Relaxed structures: KSrNb2O6

In KSrNb2O6, one O atom in 18 (site 1 of 2) was replaced by C or N. All runs used one cell of 30 atoms, in which the atoms and the lattice relaxed.

KSrNb2O6 (Cmmm), relaxed in r2SCAN:
{"group": "Cmmm", "cell": {"a": 8.033, "b": 8.037, "c": 4.012}, "sites": [["K", "2a", 0, 0, 0], ["Nb", "4f", 0.25, 0.25, 0.5], ["O", "4e", 0.25, 0.25, 0], ["O", "4h", 0.2425, 0.5, 0.5], ["O", "4j", 0, 0.2569, 0.5], ["Sr", "2b", 0, 0.5, 0]]}

KSrNb2O6 (Cmmm), relaxed in PBEsol:
{"group": "Cmmm", "cell": {"a": 8.003, "b": 8.007, "c": 3.998}, "sites": [["K", "2a", 0, 0, 0], ["Nb", "4f", 0.25, 0.25, 0.5], ["O", "4e", 0.25, 0.25, 0], ["O", "4h", 0.2424, 0.5, 0.5], ["O", "4j", 0, 0.2567, 0.5], ["Sr", "2b", 0, 0.5, 0]]}

KSrNb2O6 (Cmmm), relaxed in HSE03:
{"group": "Cmmm", "cell": {"a": 8.006, "b": 8.01, "c": 3.999}, "sites": [["K", "2a", 0, 0, 0], ["Nb", "4f", 0.25, 0.25, 0.5], ["O", "4e", 0.25, 0.25, 0], ["O", "4h", 0.2426, 0.5, 0.5], ["O", "4j", 0, 0.2569, 0.5], ["Sr", "2b", 0, 0.5, 0]]}

KSrNb2O6 (Cmmm), relaxed in HSE06:
{"group": "Cmmm", "cell": {"a": 8.002, "b": 8.007, "c": 3.997}, "sites": [["K", "2a", 0, 0, 0], ["Nb", "4f", 0.25, 0.25, 0.5], ["O", "4e", 0.25, 0.25, 0], ["O", "4h", 0.2427, 0.5, 0.5], ["O", "4j", 0, 0.2568, 0.5], ["Sr", "2b", 0, 0.5, 0]]}

C substituting for O (site 1 of 2) in KSrNb2O6 (Cmmm), 1 in 18, relaxed in r2SCAN:
30
Lattice="5.6785 -0.0038 4.0733 -0.0029 5.6728 4.0719 -5.6731 -5.6694 4.0712" pbc="T T T"
O -1.475 -1.452 2.024
Sr -2.791 -2.846 4.079
K 0.001 0 4.072
O 2.881 0.059 4.084
Sr 2.793 2.846 4.065
K 0.006 5.62 4.074
O 0.018 2.837 4.17
O -1.467 -4.229 6.033
O 1.479 -1.438 6.007
Nb -2.82 -5.656 6.118
O -1.481 -1.443 6.05
Nb -2.852 -0.014 6.097
Nb 2.84 -0.002 6.109
O -1.471 1.44 6.086
O 1.477 1.452 6.12
Nb -0.001 2.836 6.108
O 1.47 4.232 6.131
O -4.19 -4.227 6.165
Nb 0.013 -2.828 6.195
O -4.204 -1.441 6.183
O 4.201 1.433 6.21
O 4.187 4.223 6.179
O -0.019 2.835 8.046
C 0.003 -2.837 8.144
O 2.799 -0.064 8.134
O -2.837 0.002 8.144
K -0.008 0.052 8.142
Sr 2.839 2.834 8.145
Nb -0.006 -2.845 10.094
O 1.49 1.445 10.111

C substituting for O (site 1 of 2) in KSrNb2O6 (Cmmm), 1 in 18, relaxed in PBEsol:
30
Lattice="5.6565 -0.004 4.0578 -0.0034 5.6524 4.0569 -5.6514 -5.6486 4.0563" pbc="T T T"
O -1.468 -1.449 2.017
Sr 2.804 2.836 4.049
Sr -2.803 -2.836 4.065
K 0.001 0 4.057
O 2.874 0.063 4.068
O 0.016 2.829 4.149
K 0.007 5.61 4.059
O -1.461 -4.211 6.009
O -1.475 -1.44 6.027
O 1.472 -1.433 5.98
Nb -2.81 -5.636 6.096
O -4.175 -4.209 6.143
Nb -2.84 -0.013 6.075
Nb 2.829 -0.002 6.086
O -1.464 1.435 6.06
O 1.47 1.449 6.097
Nb -0.001 2.826 6.085
O 1.462 4.218 6.111
Nb 0.011 -2.819 6.156
O -4.19 -1.437 6.162
O 4.186 1.429 6.192
O 4.171 4.206 6.156
O -0.018 2.823 8.022
C 0.003 -2.826 8.114
O 2.783 -0.067 8.104
O -2.827 0.002 8.114
K -0.009 0.042 8.112
Sr 2.827 2.824 8.114
Nb -0.004 -2.834 10.072
O 1.483 1.442 10.073

C substituting for O (site 1 of 2) in KSrNb2O6 (Cmmm), 1 in 18, relaxed in HSE03:
30
Lattice="5.6607 -0.003 4.0611 -0.0027 5.6541 4.0607 -5.6572 -5.6512 4.0604" pbc="T T T"
O -1.471 -1.445 2.027
Sr -2.793 -2.837 4.067
K 0 0 4.061
O 2.869 0.047 4.071
Sr 2.794 2.837 4.055
K 0.007 5.605 4.061
O 0.005 2.829 4.164
O -1.468 -4.216 6.022
O -1.478 -1.436 6.034
O 1.476 -1.432 6.003
Nb -2.812 -5.639 6.1
O -4.179 -4.215 6.148
Nb -2.844 -0.012 6.081
Nb 2.831 -0.002 6.091
O -1.468 1.436 6.075
O 1.471 1.445 6.095
Nb -0.001 2.827 6.091
O 1.466 4.218 6.107
Nb 0.01 -2.818 6.181
O -4.189 -1.435 6.16
O 4.185 1.429 6.18
O 4.173 4.212 6.152
O -0.007 2.825 8.018
C 0.002 -2.827 8.121
O -2.83 0.001 8.121
K -0.009 0.049 8.121
O 2.792 -0.05 8.111
Sr 2.829 2.826 8.122
Nb -0.006 -2.836 10.062
O 1.485 1.439 10.091

C substituting for O (site 1 of 2) in KSrNb2O6 (Cmmm), 1 in 18, relaxed in HSE06:
30
Lattice="5.6584 -0.0033 4.0592 -0.0027 5.6519 4.0583 -5.6543 -5.6491 4.0581" pbc="T T T"
O -1.47 -1.444 2.021
Sr -2.792 -2.836 4.065
K 0 0 4.059
O 2.867 0.05 4.07
Sr 2.793 2.836 4.052
K 0.007 5.604 4.059
O 0.011 2.827 4.162
O -1.467 -4.215 6.019
O -1.477 -1.436 6.033
O 1.476 -1.433 5.997
Nb -2.811 -5.636 6.097
O -4.176 -4.214 6.142
Nb -2.842 -0.013 6.078
Nb 2.83 -0.002 6.088
O -1.467 1.436 6.069
O 1.47 1.444 6.096
Nb -0.001 2.826 6.088
O 1.466 4.216 6.106
Nb 0.011 -2.818 6.178
O -4.187 -1.434 6.157
O 4.183 1.429 6.179
O 4.172 4.21 6.151
O -0.013 2.825 8.014
C 0.003 -2.826 8.117
O 2.792 -0.054 8.106
O -2.828 0.001 8.117
K -0.008 0.048 8.116
Sr 2.828 2.824 8.117
Nb -0.006 -2.835 10.056
O 1.485 1.438 10.083

N substituting for O (site 1 of 2) in KSrNb2O6 (Cmmm), 1 in 18, relaxed in r2SCAN:
30
Lattice="5.6796 -0.0019 4.0244 -0.0017 5.6817 4.0241 -5.6775 -5.6801 4.0241" pbc="T T T"
O -1.468 -1.459 2.008
Sr -2.812 -2.844 4.033
K 0 0 4.024
O 2.857 0.024 4.03
Sr 2.812 2.844 4.016
K 0.002 5.652 4.021
O 0.007 2.842 4.065
Nb -2.832 -5.675 6.039
O -1.465 -4.228 6.008
O -1.472 -1.455 6.017
O 1.469 -1.451 5.995
Nb -2.846 -0.005 6.033
Nb 2.84 -0.001 6.036
O -1.465 1.453 6.025
O 1.468 1.459 6.041
Nb -0.001 2.841 6.036
O 1.464 4.229 6.048
O -4.205 -4.225 6.055
Nb 0.006 -2.836 6.113
O -4.212 -1.452 6.064
O 4.211 1.449 6.078
O 4.203 4.224 6.06
N 0.001 -2.841 8.048
O -2.839 0.001 8.048
O 2.823 -0.026 8.043
O -0.008 2.84 8.007
Sr 2.839 2.84 8.049
K -0.003 0.03 8.052
Nb -0.004 -2.846 9.984
O 1.475 1.455 10.037

N substituting for O (site 1 of 2) in KSrNb2O6 (Cmmm), 1 in 18, relaxed in PBEsol:
30
Lattice="5.6578 -0.0019 4.0106 -0.0017 5.6609 4.0104 -5.6557 -5.6592 4.0104" pbc="T T T"
O -1.462 -1.455 2
Sr -2.814 -2.834 4.019
K 0 0 4.01
O 2.848 0.026 4.016
O 0.007 2.832 4.048
K 0.002 5.637 4.008
Nb -2.821 -5.655 6.019
O -4.189 -4.208 6.036
O -1.459 -4.213 5.986
O -1.467 -1.451 5.996
O -4.197 -1.447 6.046
O 1.463 -1.446 5.971
Nb -2.834 -0.005 6.012
Nb 2.829 -0.001 6.016
O -1.459 1.447 6.002
O 1.463 1.454 6.021
Nb -0.001 2.83 6.016
O 1.457 4.214 6.029
O 4.187 4.208 6.041
Nb 0.005 -2.827 6.083
O 4.195 1.444 6.06
Sr -2.841 -2.825 8.012
N 0.001 -2.831 8.021
O -2.829 0.001 8.021
K -0.004 0.024 8.024
O 2.81 -0.028 8.016
O -0.009 2.829 7.983
Sr 2.828 2.829 8.021
Nb -0.003 -2.834 9.959
O 1.469 1.451 10.001

N substituting for O (site 1 of 2) in KSrNb2O6 (Cmmm), 1 in 18, relaxed in HSE03:
30
Lattice="5.6612 -0.0018 4.0113 -0.0016 5.6629 4.0111 -5.659 -5.6611 4.0109" pbc="T T T"
O -1.463 -1.453 2.002
Sr -2.807 -2.836 4.02
K 0 0 4.011
O 2.845 0.02 4.017
Sr 2.808 2.835 4.003
K 0.002 5.635 4.007
O 0.005 2.833 4.055
Nb -2.822 -5.656 6.019
O -4.191 -4.212 6.033
O -1.462 -4.216 5.992
O -4.197 -1.445 6.041
O -1.468 -1.449 6
O 1.465 -1.445 5.981
Nb -2.836 -0.005 6.014
Nb 2.831 -0.001 6.017
O -1.46 1.448 6.006
O 1.464 1.453 6.02
Nb -0.001 2.831 6.017
O 1.459 4.215 6.027
O 4.189 4.211 6.037
Nb 0.006 -2.827 6.095
O 4.196 1.444 6.053
N 0.001 -2.831 8.022
O -2.83 0.001 8.022
K -0.003 0.028 8.026
O 2.816 -0.022 8.016
O -0.007 2.83 7.978
Sr 2.83 2.831 8.022
Nb -0.004 -2.836 9.95
O 1.471 1.45 10.008

N substituting for O (site 1 of 2) in KSrNb2O6 (Cmmm), 1 in 18, relaxed in HSE06:
30
Lattice="5.6586 -0.0019 4.0097 -0.0018 5.6604 4.0095 -5.6564 -5.6584 4.0092" pbc="T T T"
O -1.463 -1.453 2.001
Sr -2.807 -2.834 4.018
K 0 0 4.009
O 2.844 0.02 4.016
Sr 2.807 2.834 4.001
K 0.002 5.633 4.006
O 0.005 2.831 4.054
Nb -2.821 -5.654 6.016
O -4.188 -4.21 6.03
O -1.461 -4.214 5.99
O -4.195 -1.444 6.039
O -1.468 -1.448 5.998
O 1.464 -1.445 5.978
Nb -2.835 -0.005 6.012
Nb 2.829 -0.001 6.014
O -1.459 1.447 6.004
O 1.463 1.453 6.018
Nb -0.001 2.83 6.014
O 1.458 4.213 6.025
O 4.187 4.209 6.034
Nb 0.006 -2.826 6.093
O 4.195 1.443 6.051
N 0.001 -2.83 8.019
O -2.829 0.001 8.019
K -0.003 0.028 8.023
O 2.815 -0.022 8.013
O -0.007 2.829 7.975
Sr 2.829 2.829 8.019
Nb -0.003 -2.835 9.945
O 1.471 1.449 10.004
